Relaxed structures: F-43m ScPdSb(110) on F-43m AlAs(110)

3 cells of ScPdSb(110) on 4 of AlAs(110), with [1-1-2] along [1-10]; the film is strained by +3.4% and +3.4% in the plane and −2.5% along its normal. The learned potential PET-MAD placed the film on the substrate, for up to three pairs of terminations. DFT then relaxed up to 6 Å on each side of the interface, with the rest of the substrate held and the rest of the film rigid, and the same atoms of each slab alone.

The interface (36 Al, 36 As, 30 Pd, 30 Sb and 30 Sc atoms), relaxed in r2SCAN+rVV10:
162
Lattice="8.0146 0 0 0 11.3344 0 0 0 51.2" pbc="T T F"
As 2 4.08 6.549
As 6.007 4.08 6.549
As 2 9.747 6.549
As 6.007 9.747 6.549
Al 4.004 5.238 7.228
Al 8.011 5.238 7.228
Al 4.004 10.906 7.228
Al 8.011 10.906 7.228
Al 2.004 2.849 8.671
Al 6.012 2.849 8.671
Al 2.004 8.516 8.671
Al 6.012 8.516 8.671
As -0.001 1.425 8.784
As 4.007 1.425 8.784
As -0.001 7.093 8.784
As 4.007 7.093 8.784
As 2.005 4.222 10.747
As 6.012 4.222 10.747
As 2.005 9.889 10.747
As 6.012 9.889 10.747
Al 0.002 5.653 10.787
Al 4.009 5.653 10.787
Al 0.002 11.32 10.787
Al 4.009 11.32 10.787
As 0 1.417 12.77
As 4.007 1.417 12.77
Al 2.004 2.834 12.77
Al 6.011 2.834 12.77
As 0 7.084 12.77
As 4.007 7.084 12.77
Al 2.004 8.501 12.77
Al 6.011 8.501 12.77
Al 0 0 14.773
Al 4.007 0 14.773
As 2.004 4.25 14.773
As 6.011 4.25 14.773
Al 0 5.667 14.773
Al 4.007 5.667 14.773
As 2.004 9.918 14.773
As 6.011 9.918 14.773
As 0 1.417 16.777
As 4.007 1.417 16.777
Al 2.004 2.834 16.777
Al 6.011 2.834 16.777
As 0 7.084 16.777
As 4.007 7.084 16.777
Al 2.004 8.501 16.777
Al 6.011 8.501 16.777
Al 7.949 11.26 18.724
As 2.004 4.237 18.767
As 6.021 4.317 18.771
Al 0.034 5.7 18.791
Al 3.985 5.686 18.796
As 5.984 9.8 18.84
As 2.028 9.975 18.754
Al 4.071 11.331 18.774
Al 1.933 2.625 20.618
As 7.878 1.354 20.656
As 4.095 1.452 20.738
Al 6.031 2.961 20.802
As 0.127 7.196 20.779
Al 2.072 8.684 20.814
As 3.91 7.046 20.882
Al 5.999 8.369 20.886
Al 0.386 5.61 22.585
As 1.819 3.647 22.745
As 6.114 4.563 22.739
Al 3.638 5.312 22.652
Al 4.168 0.209 22.848
Al 7.898 0.266 22.845
As 2.081 10.144 22.823
As 5.939 9.765 22.924
Sc 7.54 3.691 24.798
Pd 4.617 5.098 24.883
Sb 1.889 6.19 24.937
Sc 4.522 7.955 24.913
Sc 1.927 0.331 25.043
Sb 4.678 1.964 24.995
Pd 7.35 1.117 25.108
Pd 1.942 8.89 25.082
Sb 7.364 9.744 25.292
Sc 3.299 3.997 27.042
Pd 0.645 4.93 27.09
Sb 5.992 5.881 27.062
Sc 5.853 0.211 27.246
Pd 3.264 1.195 27.233
Sb 0.661 2.152 27.224
Sc 0.571 7.723 27.213
Pd 5.855 8.664 27.182
Sb 3.284 9.723 27.218
Sc 7.27 4.003 29.293
Pd 4.611 4.943 29.287
Sb 1.974 5.886 29.31
Sc 4.561 7.729 29.347
Sb 7.302 9.681 29.33
Sc 1.904 0.204 29.362
Pd 7.268 1.165 29.367
Sb 4.649 2.165 29.357
Pd 1.921 8.696 29.359
Sc 5.924 0.205 31.503
Pd 3.264 1.159 31.504
Sb 0.632 2.13 31.502
Sc 3.252 3.983 31.503
Pd 0.593 4.937 31.504
Sb 5.975 5.908 31.502
Sc 0.581 7.761 31.503
Pd 5.936 8.715 31.504
Sb 3.303 9.686 31.502
Sc 1.916 0.205 33.685
Pd 7.272 1.159 33.685
Sb 4.639 2.13 33.684
Sc 7.259 3.983 33.685
Pd 4.6 4.937 33.685
Sb 1.968 5.908 33.684
Sc 4.588 7.761 33.685
Pd 1.929 8.715 33.685
Sb 7.311 9.686 33.684
Sc 5.924 0.205 35.866
Pd 3.264 1.159 35.867
Sb 0.632 2.13 35.865
Sc 3.252 3.983 35.866
Pd 0.593 4.937 35.867
Sb 5.975 5.908 35.865
Sc 0.581 7.761 35.866
Pd 5.936 8.715 35.867
Sb 3.303 9.686 35.865
Sc 1.916 0.205 38.048
Pd 7.272 1.159 38.049
Sb 4.639 2.13 38.047
Sc 7.259 3.983 38.048
Pd 4.6 4.937 38.049
Sb 1.968 5.908 38.047
Sc 4.588 7.761 38.048
Pd 1.929 8.715 38.049
Sb 7.311 9.686 38.047
Sc 5.924 0.205 40.229
Pd 3.264 1.159 40.23
Sb 0.632 2.13 40.229
Sc 3.252 3.983 40.229
Pd 0.593 4.937 40.23
Sb 5.975 5.908 40.229
Sc 0.581 7.761 40.229
Pd 5.936 8.715 40.23
Sb 3.303 9.686 40.229
Sc 1.901 0.193 42.441
Pd 7.266 1.156 42.383
Sb 4.647 2.134 42.408
Sc 7.245 3.971 42.441
Pd 4.594 4.934 42.383
Sb 1.975 5.912 42.408
Sc 4.573 7.75 42.441
Pd 1.923 8.712 42.383
Sb 7.318 9.69 42.408
Sc 5.844 0.143 44.413
Pd 3.219 1.123 44.448
Sc 3.172 3.921 44.413
Pd 0.547 4.901 44.448
Sc 0.501 7.699 44.413
Pd 5.89 8.679 44.448
Sb 0.607 2.106 44.69
Sb 5.949 5.884 44.69
Sb 3.278 9.662 44.69

The strained slab of F-43m ScPdSb(110) alone (30 Pd, 30 Sb and 30 Sc atoms), relaxed in r2SCAN+rVV10:
90
Lattice="8.0146 0 0 0 11.3344 0 0 0 33.6" pbc="T T F"
Sb 4.581 2.103 6.918
Sb 1.91 5.882 6.918
Sb 7.253 9.66 6.918
Sc 1.832 0.158 7.169
Pd 7.26 1.163 7.187
Sc 7.174 3.935 7.169
Pd 4.588 4.941 7.187
Sc 4.503 7.713 7.169
Pd 1.918 8.719 7.187
Sc 5.908 0.207 9.151
Pd 3.229 1.143 9.22
Sb 0.651 2.157 9.192
Sc 3.236 3.985 9.151
Pd 0.558 4.921 9.22
Sb 5.994 5.935 9.192
Sc 0.564 7.764 9.15
Pd 5.901 8.699 9.22
Sb 3.323 9.713 9.192
Sc 1.897 0.206 11.369
Pd 7.281 1.177 11.356
Sb 4.642 2.147 11.352
Sc 7.24 3.984 11.37
Pd 4.609 4.955 11.356
Sb 1.971 5.925 11.352
Sc 4.569 7.762 11.369
Pd 1.938 8.733 11.356
Sb 7.314 9.703 11.352
Sc 5.927 0.222 13.523
Pd 3.268 1.176 13.524
Sb 0.635 2.147 13.523
Sc 3.255 4 13.523
Pd 0.596 4.954 13.524
Sb 5.978 5.925 13.523
Sc 0.584 7.778 13.523
Pd 5.939 8.732 13.524
Sb 3.307 9.703 13.523
Sc 1.92 0.222 15.705
Pd 7.275 1.176 15.706
Sb 4.643 2.147 15.704
Sc 7.263 4 15.705
Pd 4.603 4.954 15.706
Sb 1.971 5.925 15.704
Sc 4.591 7.778 15.705
Pd 1.932 8.732 15.706
Sb 7.314 9.703 15.704
Sc 5.927 0.222 17.887
Pd 3.268 1.176 17.888
Sb 0.635 2.147 17.886
Sc 3.255 4 17.887
Pd 0.596 4.954 17.888
Sb 5.978 5.925 17.886
Sc 0.584 7.778 17.887
Pd 5.939 8.732 17.888
Sb 3.307 9.703 17.886
Sc 1.92 0.222 20.068
Pd 7.275 1.176 20.069
Sb 4.643 2.147 20.068
Sc 7.263 4 20.068
Pd 4.603 4.954 20.069
Sb 1.971 5.925 20.068
Sc 4.591 7.778 20.068
Pd 1.932 8.732 20.069
Sb 7.314 9.703 20.068
Sc 5.927 0.222 22.25
Sb 0.635 2.147 22.249
Sc 3.255 4 22.25
Sb 5.978 5.925 22.249
Sc 0.584 7.778 22.25
Sb 3.307 9.703 22.249
Pd 3.268 1.176 22.251
Pd 0.596 4.954 22.251
Pd 5.939 8.732 22.251
Pd 7.269 1.173 24.403
Sb 4.65 2.151 24.429
Pd 4.597 4.951 24.403
Sb 1.978 5.929 24.429
Pd 1.926 8.729 24.403
Sb 7.322 9.707 24.429
Sc 1.905 0.21 24.461
Sc 7.248 3.989 24.461
Sc 4.576 7.767 24.461
Sc 5.847 0.16 26.434
Sc 3.175 3.938 26.434
Sc 0.504 7.716 26.434
Pd 3.222 1.14 26.468
Pd 0.55 4.918 26.468
Pd 5.894 8.697 26.468
Sb 0.61 2.123 26.711
Sb 5.953 5.901 26.711
Sb 3.281 9.679 26.711
